Relaxed point defects in Al2CS (I-42d)

Each is one defect in a periodic cell, named by the atoms that it adds and removes. Nearby atoms may have rearranged, and its site needn't be the most stable one. Unless it was free, the lattice is the bulk crystal's, which may come from another functional.

N in place of one S atom (Al64C32NS31, charge -1), relaxed in r2SCAN:
128
Lattice="0 -10.0302 -9.6797 -10.0302 0 -9.6797 10.0302 0 -9.6797" pbc="T T T"
S -2.496 -10.025 -26.617
C -0.001 -7.593 -26.583
Al -1.044 -8.639 -25.221
S -5.006 -10.027 -24.197
N 0 -10.029 -24.199
C -2.429 -7.588 -24.198
C 2.443 -7.6 -24.199
Al 1.391 -8.986 -23.179
Al -3.36 -8.784 -22.981
Al -1.61 -6.3 -22.978
C 2.437 -10.027 -21.813
S 0.006 -7.534 -21.784
S 4.999 -7.529 -21.786
C -2.505 -5.022 -21.785
C 2.502 -5.029 -21.782
Al 3.71 -9.15 -20.605
Al -6.252 -9.146 -20.581
Al -1.235 -9.132 -20.572
Al -3.761 -5.903 -20.572
Al 1.244 -5.899 -20.563
Al -1.257 -4.127 -20.571
C 4.987 -10.028 -19.377
S -2.504 -7.513 -19.351
S 2.505 -7.516 -19.352
C 0.002 -4.987 -19.339
Al -4.127 -8.771 -18.15
Al 5.899 -8.784 -18.157
Al -9.132 -8.793 -18.148
Al 0.886 -8.774 -18.142
Al -5.903 -6.271 -18.15
Al -0.883 -6.255 -18.14
Al 4.137 -6.268 -18.138
Al -4.128 -3.759 -18.149
Al 0.879 -3.708 -18.115
Al -0.898 -1.237 -18.149
S 2.511 -10.029 -16.933
C -5.022 -7.524 -16.934
C 0 -7.517 -16.933
C 5.029 -7.528 -16.935
S -7.521 -5.022 -16.933
S -2.509 -5.008 -16.933
S 2.502 -4.999 -16.936
S 7.529 -5.031 -16.936
C -5.008 -2.506 -16.933
C 5.001 -2.501 -16.934
C 0.001 -2.436 -16.904
S 2.497 -0.005 -16.938
Al -6.301 -8.42 -15.743
Al -1.259 -8.402 -15.729
Al 3.774 -8.405 -15.721
Al -8.781 -6.669 -15.739
Al 6.342 -6.702 -15.731
Al -3.777 -6.627 -15.719
Al 1.254 -6.627 -15.725
Al -6.252 -3.402 -15.719
Al -1.249 -3.361 -15.739
Al 3.689 -3.328 -15.731
Al -3.728 -1.61 -15.743
Al 1.045 -1.39 -15.542
C -2.513 -7.518 -14.518
C 2.512 -7.516 -14.519
S -10.026 -5.024 -14.525
S -5.014 -5.015 -14.5
S -0.003 -5.007 -14.525
S 5.016 -5.015 -14.543
C -7.517 -2.512 -14.518
C 7.519 -2.513 -14.519
C -2.443 -2.429 -14.519
C 2.429 -2.441 -14.517
S 5.007 -0.003 -14.518
Al -1.39 -1.043 -13.5
Al -3.403 -8.778 -13.317
Al 1.629 -8.773 -13.312
Al -6.701 -6.339 -13.308
Al -1.625 -6.254 -13.319
Al 3.402 -6.25 -13.322
Al -8.405 -3.775 -13.319
Al 6.628 -3.78 -13.322
Al -3.328 -3.69 -13.308
Al 1.61 -3.73 -13.299
Al -6.627 -1.252 -13.316
Al 3.361 -1.246 -13.301
S -0.001 -7.519 -12.11
S 5.023 -7.521 -12.11
C -2.502 -5 -12.102
C 2.505 -5.007 -12.105
S -4.999 -2.501 -12.106
S -0.005 -2.495 -12.104
S 5.008 -2.509 -12.11
C -2.437 -0.002 -12.133
Al -1.254 -9.144 -10.898
Al -3.764 -5.893 -10.902
Al 1.257 -5.903 -10.891
Al -6.266 -4.136 -10.903
Al -1.243 -4.13 -10.884
Al 3.762 -4.127 -10.892
Al -8.776 -0.886 -10.898
Al -3.709 -0.88 -10.925
Al 1.236 -0.897 -10.892
Al 6.253 -0.884 -10.901
S -2.514 -7.525 -9.69
S 2.517 -7.526 -9.692
C -5.015 -5.015 -9.678
C -0.002 -5.043 -9.66
C 5.015 -5.015 -9.679
S -7.515 -2.505 -9.69
S -2.504 -2.514 -9.672
S 2.505 -2.517 -9.672
S 7.514 -2.504 -9.692
C -4.987 -0.002 -9.698
C 0 0 -9.665
Al -4.137 -3.762 -8.458
Al 0.884 -3.775 -8.46
Al -0.886 -1.255 -8.463
Al 4.127 -1.259 -8.471
Al -5.899 -1.245 -8.477
Al -0.879 -6.322 -8.435
C 0 -2.513 -7.254
S -2.511 -0.001 -7.253
Al -1.253 -3.403 -6.045
Al -3.773 -1.625 -6.042
Al 1.26 -1.628 -6.05
S 0.001 0 -4.841
Al -1.628 -1.257 -3.631
S 0.001 -2.511 -2.43
C -2.513 0.001 -2.424
C 2.514 0 -2.424
C 0 0 -0.013

Cu in place of one Al atom (Al31C16CuS16, charge -2), loosely relaxed in r2SCAN:
64
Lattice="-10.0302 0 0 0 -10.0302 0 -5.0151 -5.0151 9.6797" pbc="T T T"
S -2.516 -2.522 0.005
C -5.007 -0.005 0.003
Cu -9.302 -8.776 1.213
Al -4.115 -8.779 1.205
Al -5.908 -6.289 1.164
Al -0.825 -6.33 1.197
Al -9.146 -3.764 1.204
Al -4.12 -3.762 1.207
Al -5.909 -1.235 1.245
Al -0.827 -1.198 1.213
S -7.497 -10.049 2.409
S -2.504 -10.028 2.434
C -5.007 -7.521 2.408
S -7.508 -5.013 2.42
S -2.513 -5.004 2.407
C -10.016 -2.504 2.421
C -5.003 -2.516 2.422
C -10.079 -7.456 2.508
Al -3.751 -11.654 3.624
Al -8.736 -11.623 3.597
Al -11.284 -8.376 3.642
Al -6.292 -8.439 3.578
Al -8.781 -6.656 3.626
Al -3.755 -6.634 3.617
Al -11.274 -3.393 3.617
Al -6.263 -3.393 3.624
S -10.023 -10.035 4.843
S -5.001 -10.036 4.833
C -7.505 -7.534 4.83
S -5.01 -5.015 4.845
C -12.526 -2.508 4.84
C -7.515 -2.509 4.837
C -2.529 -7.516 4.861
S -10.032 -4.991 4.853
Al -11.635 -11.281 6.048
Al -6.62 -11.289 6.041
Al -8.398 -8.782 6.036
Al -11.65 -6.261 6.048
Al -6.635 -6.28 6.043
Al -8.418 -3.757 6.037
Al -3.403 -8.78 6.054
Al -3.383 -3.755 6.058
S -5.017 -7.55 7.241
S -10.025 -7.524 7.25
C -7.544 -5.024 7.23
S -10.014 -12.533 7.259
S -5.009 -12.537 7.253
C -12.529 -10.031 7.253
C -7.511 -10.034 7.253
C -12.52 -5.009 7.262
Al -6.268 -14.199 8.45
Al -11.308 -14.133 8.511
Al -13.748 -10.948 8.491
Al -8.765 -10.917 8.467
Al -11.279 -9.146 8.467
Al -6.259 -9.148 8.473
Al -13.796 -5.885 8.467
Al -8.769 -5.905 8.472
C -5.063 -5.086 9.587
S -12.505 -12.519 9.676
S -7.518 -12.544 9.66
C -15.029 -10.04 9.669
C -10.016 -10.024 9.67
S -12.524 -7.53 9.672

Cu in place of one Al atom (Al31C16CuS16, atomic moments summing to 1.3 μB), loosely relaxed in r2SCAN:
64
Lattice="-10.0302 0 0 0 -10.0302 0 -5.0151 -5.0151 9.6797" pbc="T T T"
S -7.548 -7.507 0
S -7.518 -2.508 0
S -2.491 -2.497 0.002
C -5.014 -0.002 0.005
Cu -9.164 -8.767 1.202
Al -4.128 -8.778 1.204
Al -5.908 -6.28 1.192
Al -0.876 -6.273 1.158
Al -9.141 -3.764 1.205
Al -4.122 -3.763 1.21
Al -5.905 -1.243 1.233
Al -0.866 -1.244 1.258
S -7.525 -10.055 2.423
S -2.504 -10.034 2.426
C -10.077 -7.491 2.444
C -5.012 -7.526 2.408
S -7.515 -5.017 2.416
S -2.496 -5.021 2.409
C -10.013 -2.518 2.43
C -5.008 -2.516 2.42
Al -8.746 -11.651 3.621
Al -3.76 -11.663 3.632
Al -6.275 -8.432 3.599
Al -8.752 -6.639 3.628
Al -3.757 -6.64 3.613
Al -11.278 -3.397 3.624
Al -6.26 -3.396 3.632
Al -11.289 -8.45 3.651
S -10.019 -10.041 4.843
S -5.006 -10.032 4.837
C -12.536 -7.516 4.839
C -7.508 -7.534 4.83
S -10.029 -5.024 4.832
S -5.004 -5.021 4.838
C -12.529 -2.513 4.838
C -7.513 -2.517 4.845
Al -11.646 -11.289 6.049
Al -6.631 -11.283 6.042
Al -8.4 -8.777 6.043
Al -3.389 -8.78 6.044
Al -11.641 -6.269 6.05
Al -6.63 -6.272 6.038
Al -8.408 -3.763 6.044
Al -3.385 -3.761 6.048
C -12.529 -10.027 7.25
C -7.528 -5.025 7.248
S -10.029 -12.542 7.261
S -5.005 -12.531 7.251
C -7.515 -10.029 7.253
S -10.021 -7.522 7.258
S -5.011 -7.517 7.257
C -12.525 -5.01 7.261
Al -6.279 -14.124 8.43
Al -11.294 -14.147 8.493
Al -13.771 -10.917 8.468
Al -8.773 -10.912 8.458
Al -11.28 -9.142 8.462
Al -6.266 -9.14 8.465
Al -13.769 -5.91 8.458
Al -8.774 -5.899 8.476
C -5.059 -5.039 9.639
S -7.522 -12.538 9.664
C -15.034 -10.021 9.661
C -10.024 -10.028 9.672

Cu in place of one Al atom (Al31C16CuS16, charge +2, atomic moments summing to 1.3 μB), loosely relaxed in r2SCAN:
64
Lattice="-10.0302 0 0 0 -10.0302 0 -5.0151 -5.0151 9.6797" pbc="T T T"
C -0.051 -10.005 0.02
S -7.524 -2.504 0.011
S -2.49 -2.495 0.005
Al -0.912 -6.274 1.123
Cu -9.072 -8.755 1.207
Al -4.138 -8.779 1.205
Al -5.889 -6.268 1.214
Al -9.148 -3.764 1.209
Al -4.118 -3.762 1.212
Al -5.894 -1.252 1.209
Al -0.898 -1.253 1.292
S -7.534 -10.047 2.405
S -2.523 -10.033 2.423
C -10.09 -7.564 2.389
C -5.005 -7.524 2.412
S -7.523 -5.028 2.407
S -2.494 -5.036 2.401
C -10.022 -2.523 2.432
C -5.013 -2.516 2.421
Al -8.776 -11.66 3.631
Al -3.768 -11.659 3.642
Al -6.25 -8.421 3.618
Al -8.728 -6.65 3.614
Al -3.76 -6.628 3.622
Al -11.284 -3.411 3.62
Al -6.264 -3.4 3.635
Al -11.318 -8.49 3.662
C -7.513 -12.536 4.839
S -10.024 -10.038 4.841
S -5.012 -10.028 4.843
C -12.538 -7.515 4.843
C -7.505 -7.541 4.829
S -10.03 -5.059 4.806
S -5.007 -5.019 4.837
C -12.532 -2.521 4.831
Al -11.651 -11.292 6.042
Al -6.63 -11.28 6.047
Al -6.621 -6.269 6.039
Al -8.406 -3.766 6.032
Al -3.391 -3.761 6.046
Al -8.408 -8.776 6.051
Al -3.398 -8.774 6.056
Al -11.634 -6.271 6.056
S -10.03 -12.544 7.239
C -12.529 -10.028 7.248
C -7.524 -5.024 7.247
S -4.998 -12.528 7.251
C -7.511 -10.023 7.254
S -10.022 -7.524 7.258
S -5.008 -7.481 7.291
C -12.521 -5.002 7.263
Al -6.293 -14.083 8.429
Al -8.779 -10.912 8.441
Al -11.262 -14.148 8.472
Al -13.78 -10.917 8.472
Al -11.286 -9.13 8.463
Al -6.267 -9.135 8.47
Al -13.737 -5.896 8.481
Al -8.768 -5.907 8.474
S -12.53 -12.521 9.671
S -7.538 -12.539 9.661
C -15.033 -10.023 9.665
C -10.025 -10.027 9.661
C -10.021 -5.019 9.677

Cu in place of one Al atom (Al31C16CuS16, charge +4), loosely relaxed in r2SCAN:
64
Lattice="-10.0302 0 0 0 -10.0302 0 -5.0151 -5.0151 9.6797" pbc="T T T"
C -10.054 -9.902 0.098
S -9.346 -8.528 0.889
Al -4.126 -8.76 1.139
Al -0.968 -6.176 1.076
Al -9.146 -3.7 1.133
Al -5.819 -1.304 1.108
Al -4.059 -3.723 1.176
Al -5.688 -6.106 1.322
Al -0.927 -1.23 1.286
C -10.126 -7.595 2.273
S -7.509 -5.002 2.292
S -2.549 -10.022 2.383
C -4.969 -7.52 2.381
S -2.467 -5.013 2.401
C -9.999 -2.491 2.396
C -4.98 -2.515 2.392
S -7.231 -10.247 2.554
Cu -8.663 -8.715 2.999
Al -8.722 -11.728 3.627
Al -3.761 -11.644 3.622
Al -11.407 -8.484 3.616
Al -6.129 -8.447 3.626
Al -3.734 -6.609 3.615
Al -8.74 -6.399 3.578
Al -11.278 -3.357 3.593
Al -6.23 -3.385 3.611
C -7.58 -7.572 4.687
S -10.017 -10.028 4.77
C -2.502 -7.505 4.83
S -10.042 -5.002 4.801
S -5.01 -5.027 4.795
C -7.486 -2.551 4.846
C -2.5 -2.502 4.803
S -4.957 -10.015 4.89
Al -11.669 -11.307 6.026
Al -6.634 -11.273 6.02
Al -8.442 -8.773 6.028
Al -11.643 -6.268 6.031
Al -6.633 -6.287 5.95
Al -8.382 -3.768 6.041
Al -3.388 -3.743 5.998
Al -3.373 -8.75 6.059
S -10.04 -12.523 7.247
C -12.497 -10.032 7.25
C -7.518 -10.004 7.209
S -10.021 -7.515 7.232
C -7.491 -5.057 7.208
C -12.537 -4.974 7.233
S -4.973 -12.533 7.254
S -5.02 -7.446 7.253
Al -11.103 -14.303 8.281
Al -13.933 -10.747 8.288
Al -6.315 -14.08 8.376
Al -8.763 -10.887 8.414
Al -6.299 -9.078 8.411
Al -8.723 -5.938 8.428
Al -11.272 -9.129 8.46
Al -13.754 -5.839 8.464
S -7.525 -12.524 9.623
C -9.983 -9.99 9.645
C -5.028 -9.973 9.62
S -12.543 -7.477 9.631
C -9.979 -5.024 9.622
S -7.477 -7.483 9.666

Cu in place of one Al atom (Al31C16CuS16, charge -1, atomic moments summing to 0.7 μB), relaxed in r2SCAN:
64
Lattice="-10.0302 0 0 0 -10.0302 0 -5.0151 -5.0151 9.6797" pbc="T T T"
Cu -9.135 -8.76 1.224
Al -4.122 -8.783 1.197
Al -5.894 -6.285 1.166
Al -0.869 -6.307 1.169
Al -9.146 -3.769 1.197
Al -4.115 -3.767 1.199
Al -5.892 -1.251 1.226
Al -0.863 -1.222 1.235
S -7.477 -10.072 2.411
S -2.513 -10.037 2.43
C -10.111 -7.515 2.435
C -5.004 -7.527 2.402
S -7.517 -5.031 2.404
S -2.509 -5.016 2.401
C -10.018 -2.513 2.417
C -5 -2.527 2.414
Al -3.757 -11.668 3.626
Al -8.74 -11.643 3.598
Al -11.309 -8.409 3.642
Al -6.27 -8.443 3.586
Al -8.778 -6.687 3.588
Al -3.759 -6.638 3.615
Al -11.277 -3.403 3.614
Al -6.263 -3.406 3.613
S -10.024 -10.04 4.828
S -5 -10.038 4.84
C -7.511 -7.544 4.811
S -10.032 -5.033 4.818
S -5.01 -5.023 4.836
C -12.527 -2.518 4.834
C -7.512 -2.521 4.827
C -2.527 -7.518 4.854
Al -11.642 -11.286 6.039
Al -6.625 -11.295 6.034
Al -8.401 -8.788 6.026
Al -11.653 -6.269 6.048
Al -6.637 -6.285 6.026
Al -8.412 -3.774 6.02
Al -3.4 -8.773 6.059
Al -3.385 -3.762 6.051
S -10.012 -12.542 7.235
C -12.529 -10.03 7.247
C -7.51 -10.035 7.241
S -10.023 -7.529 7.243
C -7.536 -5.032 7.226
S -5.008 -12.542 7.252
S -5.018 -7.516 7.264
C -12.522 -5.009 7.262
Al -6.288 -14.166 8.44
Al -8.768 -10.916 8.448
Al -11.28 -14.14 8.484
Al -13.754 -10.939 8.476
Al -11.279 -9.145 8.459
Al -6.261 -9.148 8.462
Al -13.781 -5.868 8.486
Al -8.769 -5.914 8.46
S -12.486 -12.517 9.647
C -5.076 -5.034 9.644
S -7.527 -12.545 9.651
C -15.033 -10.041 9.66
C -10.014 -10.025 9.659
S -12.53 -7.525 9.673
S -7.518 -7.531 9.677
C -10.016 -5.026 9.672

Cu in place of one Al atom (Al31C16CuS16, charge +1, atomic moments summing to 0.7 μB), loosely relaxed in r2SCAN:
64
Lattice="-10.0302 0 0 0 -10.0302 0 -5.0151 -5.0151 9.6797" pbc="T T T"
C -0.062 -10.004 0.003
S -7.522 -2.507 0
Al -0.908 -6.265 1.121
Cu -9.086 -8.761 1.215
Al -4.135 -8.783 1.195
Al -5.893 -6.276 1.195
Al -9.148 -3.767 1.194
Al -4.116 -3.77 1.207
Al -5.89 -1.259 1.218
Al -0.885 -1.25 1.284
S -7.508 -10.074 2.411
S -2.519 -10.04 2.423
C -10.112 -7.544 2.377
C -5.007 -7.53 2.402
S -7.526 -5.035 2.397
S -2.494 -5.03 2.399
C -10.013 -2.526 2.426
C -5.007 -2.529 2.415
Al -8.747 -11.663 3.616
Al -3.765 -11.679 3.637
Al -6.254 -8.441 3.599
Al -8.733 -6.667 3.598
Al -3.757 -6.64 3.607
Al -11.277 -3.408 3.618
Al -6.261 -3.408 3.628
Al -11.307 -8.488 3.653
S -10.015 -10.046 4.834
S -5.003 -10.036 4.84
C -7.505 -7.549 4.815
C -2.504 -7.518 4.833
S -10.03 -5.064 4.799
S -5.005 -5.029 4.828
C -12.526 -2.524 4.831
C -7.512 -2.524 4.837
Al -11.646 -11.296 6.041
Al -6.631 -11.287 6.035
Al -8.403 -8.781 6.039
Al -3.387 -8.782 6.045
Al -11.638 -6.277 6.05
Al -6.626 -6.275 6.025
Al -8.406 -3.774 6.027
Al -3.388 -3.767 6.041
S -10.027 -12.549 7.242
S -5.004 -12.535 7.244
C -12.526 -10.031 7.243
C -7.511 -10.027 7.244
C -7.526 -5.033 7.239
S -10.018 -7.524 7.253
S -5.007 -7.484 7.275
C -12.522 -5.006 7.259
Al -6.297 -14.094 8.419
Al -8.775 -10.912 8.437
Al -11.269 -14.155 8.476
Al -13.778 -10.915 8.454
Al -11.281 -9.14 8.451
Al -6.264 -9.136 8.455
Al -13.744 -5.893 8.479
Al -8.771 -5.908 8.47
C -5.006 -10.023 9.649
S -12.553 -12.522 9.664
S -7.538 -12.538 9.653
C -10.022 -10.028 9.656
S -7.5 -7.51 9.677
C -10.022 -5.025 9.677

Cu in place of one Al atom (Al31C16CuS16, charge +3, atomic moments summing to 0.7 μB), loosely relaxed in r2SCAN:
64
Lattice="-10.0302 0 0 0 -10.0302 0 -5.0151 -5.0151 9.6797" pbc="T T T"
C -0.029 -9.881 0.038
S -9.345 -8.426 0.791
Al -4.118 -8.762 1.142
Al -0.956 -6.21 1.085
Al -9.151 -3.704 1.136
Al -5.825 -1.304 1.143
Al -4.046 -3.727 1.179
Al -5.689 -6.106 1.326
Al -0.871 -1.193 1.266
C -10.12 -7.544 2.293
S -7.505 -5.004 2.3
S -2.529 -10.019 2.383
C -4.974 -7.525 2.383
S -2.471 -5.017 2.397
C -10 -2.488 2.395
C -4.963 -2.529 2.39
S -7.263 -10.236 2.526
Cu -8.731 -8.739 3.039
Al -8.711 -11.716 3.614
Al -3.754 -11.647 3.615
Al -11.379 -8.466 3.605
Al -6.169 -8.452 3.609
Al -3.735 -6.616 3.617
Al -8.741 -6.433 3.575
Al -11.277 -3.358 3.586
Al -6.222 -3.38 3.609
C -7.558 -7.553 4.717
S -10.02 -10.041 4.799
C -12.526 -7.511 4.832
S -10.041 -5.003 4.797
S -5.006 -5.028 4.802
C -7.488 -2.553 4.843
C -2.497 -2.504 4.803
S -4.957 -10.011 4.874
Al -11.669 -11.31 6.031
Al -6.633 -11.27 6.009
Al -8.429 -8.764 6.026
Al -11.64 -6.269 6.031
Al -6.633 -6.288 5.967
Al -8.387 -3.776 6.031
Al -3.386 -3.746 5.998
Al -3.376 -8.758 6.061
S -4.988 -12.534 7.231
C -7.515 -10.004 7.21
S -10.025 -7.521 7.236
C -7.511 -5.057 7.204
C -12.534 -4.977 7.236
S -10.044 -12.529 7.253
C -12.509 -10.046 7.262
S -5.008 -7.45 7.258
Al -11.105 -14.312 8.296
Al -13.947 -10.774 8.306
Al -6.323 -14.1 8.375
Al -8.76 -10.89 8.416
Al -6.296 -9.076 8.415
Al -8.722 -5.942 8.436
Al -11.281 -9.133 8.468
Al -13.757 -5.831 8.481
S -7.538 -12.522 9.613
C -9.982 -9.992 9.645
C -5.038 -9.974 9.627
S -12.535 -7.487 9.639
C -9.98 -5.034 9.636
S -7.463 -7.477 9.669

Pd in place of one Al atom (Al31C16PdS16, charge -1, atomic moments summing to 1.3 μB), loosely relaxed in r2SCAN:
64
Lattice="-10.0302 0 0 0 -10.0302 0 -5.0151 -5.0151 9.6797" pbc="T T T"
S -7.509 -2.512 0
S -2.51 -2.515 0
C -5.008 -0.007 0.006
Al -4.121 -8.78 1.206
Pd -9.207 -8.73 1.182
Al -5.892 -6.275 1.179
Al -0.854 -6.29 1.161
Al -9.142 -3.766 1.205
Al -4.113 -3.764 1.209
Al -5.889 -1.251 1.244
Al -0.858 -1.245 1.24
S -2.497 -10.029 2.436
C -5.008 -7.524 2.408
S -7.506 -5.016 2.418
S -2.512 -5.008 2.407
C -10.013 -2.52 2.431
C -4.994 -2.527 2.426
S -7.454 -10.113 2.469
C -10.132 -7.4 2.533
Al -8.74 -11.653 3.619
Al -3.754 -11.661 3.632
Al -6.277 -8.441 3.593
Al -3.758 -6.632 3.616
Al -11.281 -3.401 3.621
Al -6.257 -3.396 3.633
Al -11.304 -8.409 3.679
Al -8.768 -6.622 3.651
S -10.02 -10.037 4.838
S -4.997 -10.038 4.842
C -7.505 -7.536 4.826
S -5.006 -5.019 4.846
C -12.527 -2.512 4.842
C -7.513 -2.524 4.849
C -2.533 -7.507 4.864
S -10.042 -5.001 4.852
Al -11.641 -11.284 6.047
Al -6.626 -11.287 6.038
Al -8.399 -8.781 6.035
Al -3.402 -8.778 6.05
Al -6.636 -6.277 6.036
Al -8.421 -3.764 6.04
Al -11.648 -6.264 6.056
Al -3.383 -3.759 6.057
C -12.525 -10.02 7.243
C -7.514 -10.032 7.249
S -5.022 -7.538 7.243
C -7.55 -5.032 7.228
S -10.019 -12.535 7.255
S -5.007 -12.536 7.253
S -10.023 -7.526 7.251
C -12.524 -5.01 7.267
Al -6.292 -14.16 8.413
Al -13.784 -5.92 8.446
Al -11.293 -14.143 8.499
Al -13.762 -10.917 8.465
Al -8.768 -10.913 8.46
Al -11.277 -9.144 8.462
Al -6.267 -9.141 8.465
Al -8.774 -5.907 8.472
S -12.488 -12.469 9.628
C -5.108 -5.12 9.567
S -7.518 -12.543 9.658
C -15.03 -10.021 9.656
C -10.012 -10.019 9.668

Pd in place of one Al atom (Al31C16PdS16, charge +1), loosely relaxed in r2SCAN:
64
Lattice="-10.0302 0 0 0 -10.0302 0 -5.0151 -5.0151 9.6797" pbc="T T T"
Pd -9.504 -9.573 0.446
Al -5.906 -6.342 1.122
Al -1.014 -6.174 1.066
Al -4.155 -8.802 1.174
Al -9.118 -3.782 1.165
Al -4.127 -3.786 1.18
Al -5.892 -1.272 1.206
Al -0.887 -1.312 1.262
C -9.982 -8.226 1.824
S -7.543 -10.096 2.307
S -2.52 -10.062 2.396
C -5.023 -7.553 2.38
S -7.502 -5.038 2.372
S -2.499 -5.038 2.419
C -9.989 -2.561 2.411
C -4.989 -2.543 2.395
C -10.107 -7.26 2.649
Al -6.313 -8.466 3.53
Al -8.697 -11.672 3.566
Al -3.766 -11.69 3.624
Al -3.788 -6.679 3.603
Al -11.257 -3.401 3.618
Al -6.24 -3.409 3.609
Al -11.393 -8.575 3.75
Al -8.656 -6.447 3.785
S -9.989 -10.056 4.804
S -5.009 -10.033 4.793
C -7.482 -7.544 4.825
C -2.533 -7.541 4.84
S -4.99 -5.042 4.811
C -12.514 -2.526 4.813
C -7.488 -2.529 4.822
S -10.003 -4.972 4.886
Al -11.634 -11.319 6.037
Al -6.606 -11.287 6.006
Al -8.381 -8.786 6.035
Al -3.403 -8.824 6.04
Al -11.61 -6.307 6.019
Al -6.583 -6.287 6.04
Al -3.357 -3.793 6.012
Al -8.349 -3.746 6.07
S -9.995 -12.555 7.236
S -4.983 -12.557 7.214
C -12.52 -10.06 7.228
C -7.494 -10.047 7.23
S -9.996 -7.547 7.232
S -4.989 -7.547 7.235
C -12.469 -5.038 7.19
C -7.471 -5.041 7.26
Al -6.201 -14.154 8.422
Al -8.769 -10.926 8.421
Al -11.259 -9.19 8.433
Al -6.241 -9.159 8.429
Al -13.666 -6.001 8.365
Al -11.286 -14.159 8.468
Al -13.734 -10.985 8.455
Al -8.752 -5.913 8.455
S -12.552 -12.596 9.645
S -7.516 -12.569 9.639
C -15.011 -10.05 9.633
C -10.004 -10.061 9.649
S -12.487 -7.591 9.637
S -7.477 -7.531 9.659
C -10.018 -5.048 9.65

Pd in place of one Al atom (Al31C16PdS16, charge +3), loosely relaxed in r2SCAN:
64
Lattice="-10.0302 0 0 0 -10.0302 0 -5.0151 -5.0151 9.6797" pbc="T T T"
S -7.471 -2.628 0.031
C -4.982 -0.021 0.005
Pd -9.141 -9.366 0.056
Al -1.007 -6.201 1.07
Al -4.142 -8.785 1.207
Al -5.869 -6.28 1.215
Al -9.148 -3.811 1.217
Al -4.103 -3.783 1.193
Al -5.859 -1.256 1.238
Al -0.866 -1.272 1.283
C -9.799 -8.363 1.546
S -7.504 -10.083 2.336
S -2.476 -10.03 2.402
C -5 -7.534 2.414
S -7.543 -5.055 2.424
S -2.474 -5.051 2.421
C -4.987 -2.556 2.406
C -9.99 -2.532 2.418
C -10.082 -7.523 2.485
Al -3.757 -11.708 3.63
Al -8.707 -11.65 3.58
Al -6.294 -8.454 3.553
Al -3.776 -6.648 3.631
Al -11.271 -3.398 3.623
Al -6.252 -3.406 3.623
Al -8.71 -6.554 3.731
Al -11.382 -8.55 3.776
S -10.005 -10.049 4.829
S -5 -10.045 4.78
C -7.512 -7.563 4.825
S -5.005 -5.038 4.838
C -12.523 -2.548 4.84
C -7.505 -2.52 4.82
C -2.526 -7.506 4.877
S -10.065 -5.036 4.878
Al -11.635 -11.326 6.045
Al -6.647 -11.256 5.99
Al -3.4 -8.855 6.004
Al -8.415 -8.783 6.05
Al -6.628 -6.275 6.008
Al -3.445 -3.753 6.038
Al -8.384 -3.743 6.043
Al -11.636 -6.303 6.101
S -10.017 -12.576 7.24
S -4.999 -12.473 7.196
C -12.51 -10.043 7.225
C -7.53 -10.043 7.24
S -5.054 -7.619 7.193
C -7.486 -5.031 7.244
S -10.02 -7.515 7.281
C -12.636 -4.975 7.401
Al -6.274 -14.011 8.318
Al -13.631 -6.368 8.283
Al -13.757 -10.905 8.443
Al -8.783 -10.943 8.421
Al -11.242 -9.202 8.435
Al -11.247 -14.125 8.542
Al -6.293 -9.18 8.461
Al -8.742 -5.895 8.478
S -12.51 -12.486 9.622
C -5.002 -10.04 9.65
S -7.517 -12.571 9.656
C -9.995 -10.061 9.662
S -7.453 -7.488 9.666

Pd in place of one Al atom (Al31C16PdS16, charge -3), loosely relaxed in r2SCAN:
64
Lattice="-10.0302 0 0 0 -10.0302 0 -5.0151 -5.0151 9.6797" pbc="T T T"
S -7.516 -2.519 0.006
S -2.531 -2.532 0.026
C -5.017 -0.02 0.022
Pd -9.228 -8.789 1.243
Al -4.129 -8.788 1.22
Al -0.772 -6.427 1.153
Al -5.909 -6.283 1.166
Al -9.175 -3.763 1.217
Al -4.109 -3.767 1.216
Al -5.907 -1.254 1.271
Al -0.719 -1.056 1.314
C -5.017 -7.52 2.415
S -7.515 -5.021 2.43
S -2.527 -5.006 2.413
C -10.012 -2.495 2.446
C -5.005 -2.538 2.44
S -7.453 -10.105 2.471
S -2.523 -10.027 2.463
C -10.169 -7.38 2.636
Al -3.762 -11.664 3.636
Al -8.729 -11.636 3.63
Al -6.307 -8.444 3.58
Al -8.775 -6.667 3.647
Al -3.756 -6.629 3.62
Al -11.288 -3.398 3.615
Al -6.271 -3.405 3.639
Al -11.325 -8.385 3.697
S -5.004 -10.046 4.846
C -7.503 -7.547 4.849
C -12.534 -12.542 4.851
S -10.031 -10.046 4.87
C -2.569 -7.514 4.896
S -10.049 -4.976 4.866
S -5.02 -5.022 4.865
C -7.515 -2.525 4.862
Al -11.652 -6.263 6.049
Al -8.442 -3.766 6.045
Al -11.644 -11.29 6.064
Al -6.624 -11.294 6.054
Al -8.402 -8.792 6.05
Al -3.429 -8.79 6.071
Al -6.644 -6.294 6.062
Al -3.386 -3.761 6.069
S -5.036 -7.583 7.246
C -7.584 -5.043 7.222
S -10.017 -12.536 7.271
S -5.014 -12.54 7.255
C -12.535 -10.031 7.259
C -7.518 -10.045 7.267
S -10.035 -7.534 7.255
C -12.512 -5.012 7.263
Al -6.306 -14.203 8.417
Al -11.321 -14.145 8.532
Al -13.752 -10.947 8.495
Al -8.775 -10.922 8.479
Al -11.288 -9.15 8.477
Al -6.279 -9.147 8.501
Al -13.788 -5.9 8.45
Al -8.77 -5.93 8.498
C -5.134 -5.168 9.469
S -12.469 -12.487 9.642
S -7.537 -12.564 9.659
C -15.034 -10.051 9.677
C -10.019 -10.019 9.677
